Relaxed structures from a DFT study of Co on Al's site at the antiphase boundary on (110) in RhAl (Pm-3m)

They can include metastable forms and reference structures, such as a clean host or a free molecule. Learned potentials proposed many of the starting structures, and made any amorphous part.

A guest at one site (Al65CoRh66, net moment 2.3 μB), relaxed in r2SCAN:
132
Lattice="0 8.4251 0 -8.9361 0 0 -1.4894 0.828 23.3657" pbc="T T T"
Rh -8.933 1.67 0.924
Rh -5.955 1.67 0.923
Rh -2.976 1.667 0.917
Al -7.444 3.772 0.921
Al -4.467 3.772 0.921
Al -1.485 3.772 0.922
Rh -8.933 5.874 0.924
Rh -5.955 5.875 0.923
Rh -2.976 5.877 0.917
Al -7.444 7.984 0.921
Al -4.469 7.984 0.914
Al -1.483 7.984 0.914
Al -7.444 1.664 3.032
Al -4.467 1.663 3.03
Al -1.486 1.663 3.031
Rh -8.934 3.771 3.021
Rh -5.955 3.771 3.021
Rh -2.977 3.771 3.017
Al -7.444 5.877 3.032
Al -4.467 5.877 3.031
Al -1.486 5.877 3.031
Rh -8.934 7.984 3.019
Rh -5.955 7.984 3.018
Rh -2.976 7.984 3.012
Rh -8.935 1.661 5.115
Rh -5.956 1.661 5.115
Rh -2.977 1.661 5.113
Al -7.445 3.766 5.143
Al -4.466 3.766 5.142
Al -1.487 3.766 5.142
Rh -8.935 5.875 5.115
Rh -5.956 5.875 5.115
Rh -2.977 5.875 5.113
Al -7.444 7.979 5.142
Al -4.466 7.979 5.141
Al -1.488 7.979 5.141
Rh -8.934 3.756 7.199
Rh -5.955 3.756 7.2
Rh -2.977 3.756 7.199
Rh -8.934 7.969 7.199
Rh -5.955 7.968 7.2
Rh -2.976 7.968 7.199
Al -7.444 1.649 7.271
Al -4.465 1.649 7.27
Al -1.487 1.649 7.27
Al -7.444 5.861 7.271
Al -4.466 5.861 7.27
Al -1.487 5.861 7.27
Rh -8.933 1.575 9.302
Rh -5.953 1.575 9.303
Rh -2.975 1.574 9.303
Rh -8.933 5.787 9.302
Rh -5.953 5.787 9.303
Rh -2.975 5.787 9.303
Al -7.445 3.697 9.387
Al -4.466 3.697 9.388
Al -1.487 3.697 9.387
Al -7.444 7.91 9.387
Al -4.466 7.91 9.387
Al -1.487 7.91 9.388
Al -8.933 0.463 11.608
Al -5.953 0.463 11.609
Al -2.976 0.462 11.61
Al -8.932 4.675 11.608
Al -5.954 4.675 11.609
Al -2.975 4.675 11.609
Rh -7.444 2.585 11.69
Rh -4.467 2.584 11.693
Rh -1.487 2.584 11.69
Rh -7.444 6.798 11.691
Rh -4.466 6.797 11.693
Rh -1.486 6.798 11.69
Al -8.933 2.511 13.724
Al -5.955 2.511 13.726
Al -2.974 2.51 13.725
Al -8.933 6.724 13.724
Al -5.955 6.724 13.726
Al -2.974 6.724 13.725
Rh -7.443 4.617 13.791
Rh -4.464 4.616 13.796
Rh -1.485 4.617 13.791
Rh -7.443 8.829 13.794
Rh -4.465 8.829 13.8
Rh -1.486 8.829 13.794
Rh -7.444 2.502 15.875
Rh -4.464 2.499 15.881
Rh -1.484 2.502 15.875
Al -8.932 4.606 15.852
Al -5.956 4.606 15.852
Al -2.973 4.606 15.852
Rh -7.443 6.707 15.875
Rh -4.464 6.709 15.881
Rh -1.484 6.707 15.875
Al -8.933 8.819 15.853
Al -5.958 8.819 15.86
Al -2.971 8.819 15.86
Al -8.932 2.482 17.976
Al -5.956 2.496 17.964
Al -2.972 2.496 17.964
Rh -7.445 4.601 17.967
Rh -4.464 4.601 17.976
Rh -1.484 4.601 17.967
Al -8.932 6.722 17.975
Al -5.956 6.709 17.964
Al -2.972 6.709 17.964
Rh -7.431 8.814 17.959
Rh -4.465 8.814 17.982
Rh -1.497 8.814 17.961
Rh -7.432 2.512 20.076
Rh -4.465 2.496 20.077
Rh -1.497 2.512 20.077
Al -8.933 4.601 20.072
Al -5.963 4.601 20.073
Al -2.967 4.601 20.072
Rh -7.433 6.689 20.076
Rh -4.465 6.705 20.077
Rh -1.497 6.689 20.077
Co -8.933 8.814 20.075
Al -5.973 8.813 20.073
Al -2.956 8.813 20.073
Al -8.933 2.48 22.166
Al -5.957 2.494 22.178
Al -2.973 2.494 22.178
Rh -7.445 4.6 22.191
Rh -4.465 4.6 22.182
Rh -1.484 4.6 22.191
Al -8.933 6.72 22.166
Al -5.957 6.706 22.178
Al -2.973 6.707 22.178
Rh -7.432 8.812 22.198
Rh -4.464 8.813 22.176
Rh -1.498 8.813 22.2

A guest at one site (Al65CoRh66, net moment 2.8 μB), relaxed in r2SCAN:
132
Lattice="0 8.4251 0 -8.9361 0 0 -1.4894 0.828 23.3657" pbc="T T T"
Rh -8.933 1.666 0.918
Rh -5.955 1.666 0.919
Rh -2.976 1.666 0.918
Al -7.444 3.772 0.922
Al -4.465 3.772 0.922
Al -1.486 3.772 0.922
Rh -8.933 5.879 0.918
Rh -5.954 5.879 0.919
Rh -2.976 5.879 0.918
Al -7.444 7.985 0.923
Al -4.465 7.985 0.922
Al -1.486 7.985 0.923
Al -7.444 1.666 3.033
Al -4.465 1.666 3.032
Al -1.486 1.666 3.033
Rh -8.933 3.774 3.017
Rh -5.954 3.774 3.018
Rh -2.976 3.774 3.017
Al -7.445 5.879 3.033
Al -4.465 5.88 3.033
Al -1.486 5.879 3.034
Rh -8.934 7.986 3.019
Rh -5.955 7.986 3.019
Rh -2.977 7.986 3.019
Rh -8.934 1.667 5.114
Rh -5.954 1.666 5.115
Rh -2.978 1.666 5.115
Al -7.444 3.771 5.143
Al -4.465 3.771 5.143
Al -1.487 3.771 5.143
Rh -8.934 5.877 5.117
Rh -5.955 5.879 5.116
Rh -2.977 5.88 5.116
Al -7.444 7.983 5.146
Al -4.466 7.983 5.149
Al -1.487 7.983 5.146
Rh -8.933 3.76 7.198
Rh -5.954 3.763 7.199
Rh -2.977 3.763 7.199
Rh -8.934 7.976 7.2
Rh -5.957 7.975 7.206
Rh -2.974 7.975 7.206
Al -7.44 1.655 7.266
Al -4.465 1.654 7.276
Al -1.49 1.655 7.266
Al -7.445 5.869 7.273
Al -4.465 5.869 7.272
Al -1.485 5.869 7.273
Rh -8.933 1.604 9.275
Rh -5.958 1.584 9.306
Rh -2.969 1.584 9.306
Rh -8.933 5.798 9.303
Rh -5.953 5.797 9.302
Rh -2.976 5.797 9.302
Al -7.439 3.712 9.383
Al -4.466 3.707 9.388
Al -1.492 3.713 9.383
Al -7.454 7.929 9.412
Al -4.466 7.921 9.393
Al -1.477 7.928 9.413
Co -8.934 0.442 11.57
Al -5.965 0.461 11.612
Al -2.964 0.461 11.613
Al -8.932 4.674 11.607
Al -5.961 4.673 11.61
Al -2.968 4.673 11.61
Rh -7.452 2.58 11.679
Rh -4.466 2.587 11.689
Rh -1.478 2.58 11.678
Rh -7.437 6.784 11.7
Rh -4.467 6.795 11.691
Rh -1.494 6.784 11.701
Al -8.933 2.487 13.714
Al -5.959 2.506 13.719
Al -2.97 2.506 13.718
Al -8.933 6.729 13.724
Al -5.953 6.716 13.726
Al -2.977 6.716 13.726
Rh -7.445 4.609 13.795
Rh -4.464 4.609 13.795
Rh -1.484 4.608 13.796
Rh -7.438 8.821 13.798
Rh -4.465 8.826 13.792
Rh -1.493 8.821 13.799
Al -8.933 8.813 15.847
Al -5.96 8.813 15.845
Al -2.97 8.813 15.845
Rh -7.443 2.495 15.88
Rh -4.464 2.493 15.879
Rh -1.485 2.495 15.881
Al -8.933 4.599 15.85
Al -5.955 4.6 15.851
Al -2.974 4.6 15.851
Rh -7.444 6.7 15.885
Rh -4.464 6.705 15.88
Rh -1.485 6.7 15.885
Al -8.933 2.491 17.961
Al -5.955 2.491 17.96
Al -2.975 2.491 17.96
Rh -7.443 4.595 17.98
Rh -4.465 4.597 17.977
Rh -1.486 4.596 17.98
Al -8.933 6.703 17.962
Al -5.955 6.704 17.961
Al -2.975 6.704 17.962
Rh -7.443 8.809 17.976
Rh -4.465 8.809 17.973
Rh -1.486 8.809 17.977
Rh -7.443 2.49 20.077
Rh -4.465 2.491 20.075
Rh -1.486 2.49 20.077
Al -8.933 4.597 20.072
Al -5.954 4.598 20.072
Al -2.976 4.598 20.072
Rh -7.444 6.704 20.077
Rh -4.465 6.704 20.076
Rh -1.486 6.704 20.077
Al -8.933 8.81 20.072
Al -5.954 8.81 20.07
Al -2.976 8.81 20.07
Al -8.933 2.493 22.18
Al -5.954 2.493 22.18
Al -2.976 2.492 22.179
Rh -7.444 4.599 22.181
Rh -4.465 4.599 22.18
Rh -1.486 4.599 22.18
Al -8.933 6.705 22.18
Al -5.954 6.705 22.18
Al -2.976 6.705 22.18
Rh -7.444 8.812 22.181
Rh -4.465 8.812 22.18
Rh -1.486 8.812 22.18

A guest at one site (Al65CoRh66, net moment 2.6 μB), relaxed in r2SCAN:
132
Lattice="0 8.4251 0 -8.9361 0 0 -1.4894 0.828 23.3657" pbc="T T T"
Rh -8.933 1.666 0.918
Rh -5.954 1.666 0.918
Rh -2.976 1.666 0.918
Al -7.444 3.772 0.922
Al -4.465 3.772 0.921
Al -1.487 3.772 0.921
Rh -8.933 5.879 0.918
Rh -5.955 5.879 0.918
Rh -2.976 5.879 0.918
Al -7.444 7.984 0.922
Al -4.465 7.985 0.921
Al -1.487 7.984 0.921
Al -7.444 1.665 3.032
Al -4.466 1.665 3.032
Al -1.487 1.664 3.032
Rh -8.934 3.772 3.017
Rh -5.955 3.772 3.017
Rh -2.976 3.772 3.018
Al -7.444 5.877 3.033
Al -4.465 5.877 3.032
Al -1.486 5.877 3.033
Rh -8.933 7.985 3.016
Rh -5.955 7.985 3.017
Rh -2.976 7.984 3.017
Rh -8.934 1.663 5.114
Rh -5.955 1.663 5.115
Rh -2.977 1.663 5.115
Al -7.445 3.767 5.144
Al -4.466 3.767 5.143
Al -1.486 3.767 5.144
Rh -8.934 5.876 5.115
Rh -5.955 5.876 5.114
Rh -2.976 5.876 5.115
Al -7.444 7.98 5.144
Al -4.466 7.981 5.144
Al -1.487 7.98 5.144
Rh -8.934 3.756 7.2
Rh -5.955 3.757 7.199
Rh -2.976 3.756 7.199
Rh -8.934 7.969 7.201
Rh -5.954 7.971 7.201
Rh -2.977 7.971 7.201
Al -7.445 1.65 7.271
Al -1.485 1.65 7.271
Al -4.466 1.651 7.276
Al -7.444 5.862 7.273
Al -4.465 5.863 7.27
Al -1.486 5.862 7.272
Rh -8.933 1.575 9.304
Rh -5.962 1.577 9.308
Rh -2.967 1.578 9.308
Rh -8.932 5.782 9.304
Rh -5.951 5.788 9.301
Rh -2.976 5.788 9.301
Al -7.441 3.699 9.39
Al -4.467 3.696 9.387
Al -1.489 3.699 9.39
Al -7.447 7.91 9.39
Al -4.466 7.914 9.387
Al -1.484 7.91 9.39
Al -8.933 0.467 11.622
Al -5.957 0.462 11.608
Al -2.973 0.463 11.609
Al -8.933 4.673 11.617
Al -5.953 4.675 11.607
Al -2.977 4.674 11.607
Rh -7.441 2.585 11.684
Rh -4.467 2.585 11.696
Rh -1.487 2.584 11.684
Rh -7.444 6.795 11.682
Rh -4.466 6.799 11.69
Rh -1.49 6.795 11.683
Co -8.933 2.512 13.736
Al -5.965 2.509 13.727
Al -2.966 2.509 13.726
Al -8.934 6.723 13.722
Al -5.965 6.723 13.725
Al -2.966 6.723 13.725
Rh -7.436 4.622 13.787
Rh -4.465 4.619 13.793
Rh -1.495 4.622 13.787
Rh -7.435 8.819 13.79
Rh -4.465 8.825 13.794
Rh -1.495 8.819 13.791
Al -8.933 4.593 15.838
Al -5.958 4.605 15.849
Al -2.971 4.605 15.849
Al -8.933 8.829 15.84
Al -5.956 8.817 15.85
Al -2.973 8.818 15.85
Rh -7.434 2.496 15.888
Rh -4.464 2.498 15.879
Rh -1.495 2.497 15.889
Rh -7.445 6.709 15.885
Rh -4.464 6.709 15.881
Rh -1.484 6.709 15.886
Al -8.933 2.495 17.957
Al -5.958 2.495 17.956
Al -2.971 2.495 17.956
Rh -7.444 4.604 17.982
Rh -4.465 4.601 17.976
Rh -1.485 4.604 17.982
Al -8.932 6.707 17.961
Al -5.956 6.708 17.961
Al -2.973 6.708 17.962
Rh -7.444 8.809 17.982
Rh -4.464 8.812 17.976
Rh -1.485 8.809 17.982
Rh -7.443 2.494 20.076
Rh -4.464 2.494 20.072
Rh -1.486 2.494 20.077
Al -8.933 4.6 20.072
Al -5.955 4.6 20.071
Al -2.975 4.6 20.071
Rh -7.443 6.706 20.08
Rh -4.465 6.706 20.076
Rh -1.486 6.706 20.081
Al -8.933 8.813 20.072
Al -5.955 8.813 20.071
Al -2.975 8.813 20.071
Al -8.933 2.494 22.179
Al -5.954 2.494 22.178
Al -2.976 2.494 22.178
Rh -7.444 4.6 22.181
Rh -4.465 4.6 22.179
Rh -1.486 4.6 22.181
Al -8.933 6.706 22.18
Al -5.954 6.706 22.18
Al -2.976 6.706 22.18
Rh -7.444 8.813 22.181
Rh -4.465 8.813 22.179
Rh -1.486 8.813 22.181

A guest at one site (Al65CoRh66, net moment 2.4 μB), relaxed in r2SCAN:
132
Lattice="0 8.4251 0 -8.9361 0 0 -1.4894 0.828 23.3657" pbc="T T T"
Rh -8.933 1.666 0.919
Rh -5.955 1.666 0.919
Rh -2.976 1.666 0.917
Al -7.444 3.772 0.922
Al -4.465 3.772 0.922
Al -1.487 3.772 0.921
Rh -8.934 5.879 0.919
Rh -5.955 5.879 0.919
Rh -2.976 5.879 0.917
Al -7.444 7.984 0.921
Al -4.465 7.984 0.92
Al -1.487 7.985 0.92
Al -7.444 1.664 3.032
Al -4.466 1.664 3.032
Al -1.487 1.664 3.032
Rh -8.934 3.772 3.017
Rh -5.955 3.772 3.017
Rh -2.976 3.772 3.017
Al -7.444 5.877 3.032
Al -4.466 5.877 3.032
Al -1.487 5.877 3.032
Rh -8.934 7.985 3.017
Rh -5.955 7.984 3.017
Rh -2.976 7.984 3.017
Rh -8.934 1.663 5.114
Rh -5.956 1.662 5.114
Rh -2.977 1.662 5.114
Al -7.445 3.767 5.143
Al -4.466 3.767 5.143
Al -1.487 3.767 5.143
Rh -8.934 5.876 5.113
Rh -5.956 5.875 5.114
Rh -2.977 5.875 5.114
Al -7.444 7.98 5.143
Al -4.466 7.979 5.143
Al -1.487 7.979 5.143
Rh -8.934 3.756 7.199
Rh -5.955 3.756 7.199
Rh -2.977 3.756 7.199
Rh -8.934 7.97 7.199
Rh -5.955 7.969 7.2
Rh -2.977 7.969 7.2
Al -7.444 1.649 7.273
Al -4.466 1.649 7.272
Al -1.487 1.649 7.272
Al -7.444 5.862 7.271
Al -4.466 5.862 7.27
Al -1.486 5.862 7.27
Rh -8.933 1.574 9.304
Rh -5.953 1.574 9.305
Rh -2.975 1.574 9.304
Rh -8.933 5.788 9.301
Rh -5.953 5.786 9.302
Rh -2.976 5.787 9.301
Al -7.446 3.698 9.388
Al -4.466 3.696 9.388
Al -1.486 3.698 9.388
Al -7.444 7.91 9.389
Al -4.466 7.911 9.393
Al -1.488 7.91 9.389
Al -8.933 0.46 11.609
Al -5.961 0.462 11.619
Al -2.968 0.462 11.619
Al -8.933 4.676 11.609
Al -5.956 4.674 11.608
Al -2.973 4.674 11.608
Rh -7.447 2.587 11.686
Rh -4.466 2.583 11.691
Rh -1.484 2.587 11.687
Rh -7.444 6.792 11.685
Rh -4.466 6.797 11.692
Rh -1.487 6.792 11.686
Al -8.933 2.503 13.734
Al -5.956 2.511 13.724
Al -2.974 2.511 13.724
Al -8.933 6.736 13.734
Al -5.958 6.724 13.726
Al -2.973 6.724 13.726
Rh -7.444 4.617 13.783
Rh -4.465 4.616 13.792
Rh -1.485 4.617 13.783
Rh -7.436 8.832 13.779
Rh -4.465 8.828 13.798
Rh -1.492 8.831 13.781
Al -8.933 4.606 15.85
Rh -7.434 2.512 15.876
Rh -4.464 2.5 15.88
Rh -1.495 2.512 15.877
Al -5.963 4.606 15.851
Al -2.966 4.606 15.851
Rh -7.434 6.696 15.878
Rh -4.464 6.708 15.88
Rh -1.494 6.696 15.878
Co -8.932 8.818 15.869
Al -5.971 8.818 15.852
Al -2.958 8.818 15.852
Al -8.932 2.483 17.948
Al -8.932 6.719 17.949
Al -5.957 2.495 17.959
Al -2.971 2.495 17.959
Rh -7.445 4.601 17.987
Rh -4.464 4.6 17.979
Rh -1.484 4.601 17.987
Al -5.956 6.708 17.959
Al -2.972 6.708 17.959
Rh -7.433 8.812 17.994
Rh -4.464 8.814 17.974
Rh -1.496 8.812 17.996
Rh -7.444 2.498 20.082
Rh -4.464 2.495 20.075
Rh -1.485 2.498 20.082
Al -8.932 4.6 20.072
Al -5.955 4.601 20.072
Al -2.974 4.601 20.072
Rh -7.443 6.702 20.082
Rh -4.464 6.705 20.076
Rh -1.485 6.702 20.083
Al -8.932 8.813 20.071
Al -5.957 8.813 20.066
Al -2.972 8.813 20.066
Al -8.933 2.494 22.179
Al -5.955 2.493 22.178
Al -2.975 2.493 22.178
Rh -7.443 4.6 22.184
Rh -4.465 4.6 22.18
Rh -1.487 4.6 22.185
Al -8.933 6.707 22.18
Al -5.955 6.707 22.178
Al -2.975 6.707 22.178
Rh -7.443 8.813 22.181
Rh -4.464 8.813 22.176
Rh -1.486 8.813 22.182

A guest at one site (Al65CoRh66, net moment 2.3 μB), relaxed in r2SCAN:
132
Lattice="0 8.4251 0 -8.9361 0 0 -1.4894 0.828 23.3657" pbc="T T T"
Rh -8.945 1.666 0.937
Rh -5.944 1.666 0.935
Rh -2.976 1.666 0.913
Al -7.444 3.758 0.908
Al -4.468 3.771 0.92
Al -1.484 3.771 0.92
Rh -8.932 5.878 0.929
Rh -5.957 5.878 0.929
Rh -2.976 5.878 0.92
Al -7.444 7.998 0.908
Al -4.468 7.984 0.92
Al -1.484 7.985 0.92
Al -7.445 1.664 3.031
Al -4.47 1.664 3.024
Al -1.483 1.664 3.024
Rh -8.933 3.775 3.023
Rh -5.956 3.775 3.022
Rh -2.976 3.772 3.016
Al -7.444 5.876 3.032
Al -4.468 5.877 3.032
Al -1.485 5.877 3.032
Rh -8.933 7.98 3.023
Rh -5.956 7.98 3.022
Rh -2.977 7.982 3.016
Rh -8.935 1.662 5.116
Rh -5.955 1.662 5.115
Rh -2.977 1.662 5.109
Al -7.445 3.766 5.142
Al -4.467 3.766 5.141
Al -1.487 3.766 5.141
Rh -8.935 5.874 5.118
Rh -5.956 5.874 5.118
Rh -2.977 5.874 5.114
Al -7.445 7.979 5.143
Al -4.467 7.98 5.141
Al -1.487 7.98 5.141
Rh -8.934 3.755 7.201
Rh -5.955 3.755 7.201
Rh -2.977 3.755 7.198
Rh -8.934 7.969 7.201
Rh -5.955 7.969 7.201
Rh -2.977 7.969 7.198
Al -7.444 1.649 7.27
Al -4.465 1.649 7.269
Al -1.488 1.649 7.269
Al -7.444 5.861 7.271
Al -4.466 5.861 7.271
Al -1.487 5.861 7.27
Rh -8.933 1.575 9.302
Rh -5.954 1.575 9.303
Rh -2.975 1.575 9.303
Rh -8.933 5.787 9.303
Rh -5.954 5.788 9.304
Rh -2.975 5.788 9.303
Al -7.444 3.697 9.387
Al -4.466 3.697 9.386
Al -1.487 3.697 9.387
Al -7.445 7.91 9.387
Al -4.466 7.91 9.387
Al -1.487 7.91 9.387
Al -8.932 0.463 11.607
Al -5.954 0.463 11.608
Al -2.975 0.463 11.608
Al -8.932 4.675 11.607
Al -5.954 4.675 11.608
Al -2.975 4.675 11.608
Rh -7.444 2.585 11.692
Rh -4.466 2.585 11.692
Rh -1.487 2.585 11.691
Rh -7.444 6.798 11.692
Rh -4.466 6.797 11.692
Rh -1.487 6.797 11.691
Al -8.933 2.511 13.724
Al -5.953 2.511 13.726
Al -2.976 2.511 13.725
Al -8.933 6.724 13.724
Al -5.954 6.724 13.724
Al -2.975 6.724 13.724
Rh -7.443 4.616 13.794
Rh -4.464 4.616 13.796
Rh -1.486 4.616 13.794
Rh -7.443 8.83 13.794
Rh -4.464 8.829 13.796
Rh -1.485 8.83 13.794
Rh -7.442 2.498 15.879
Rh -4.464 2.498 15.885
Rh -1.485 2.498 15.879
Al -8.932 4.606 15.852
Al -5.954 4.605 15.853
Al -2.974 4.605 15.853
Rh -7.442 6.711 15.876
Rh -4.464 6.711 15.881
Rh -1.485 6.711 15.876
Al -8.932 8.819 15.852
Al -5.954 8.819 15.853
Al -2.974 8.819 15.853
Al -8.932 2.496 17.963
Al -5.957 2.496 17.97
Al -2.971 2.496 17.97
Rh -7.444 4.605 17.972
Rh -4.464 4.602 17.978
Rh -1.485 4.605 17.972
Al -8.933 6.709 17.962
Al -5.955 6.708 17.962
Al -2.973 6.708 17.962
Rh -7.444 8.81 17.972
Rh -4.464 8.812 17.978
Rh -1.485 8.81 17.972
Rh -7.432 2.494 20.057
Rh -4.465 2.494 20.081
Rh -1.497 2.494 20.059
Al -8.933 4.587 20.087
Al -5.957 4.6 20.075
Al -2.973 4.6 20.075
Rh -7.445 6.707 20.066
Rh -4.465 6.707 20.075
Rh -1.484 6.706 20.066
Al -8.933 8.827 20.087
Al -5.957 8.814 20.075
Al -2.973 8.813 20.075
Co -8.933 2.494 22.18
Al -5.975 2.494 22.18
Al -2.955 2.494 22.18
Rh -7.433 4.619 22.18
Rh -4.465 4.601 22.18
Rh -1.497 4.619 22.18
Al -8.933 6.706 22.18
Al -5.963 6.706 22.18
Al -2.968 6.707 22.18
Rh -7.433 8.794 22.18
Rh -4.465 8.811 22.18
Rh -1.497 8.794 22.18
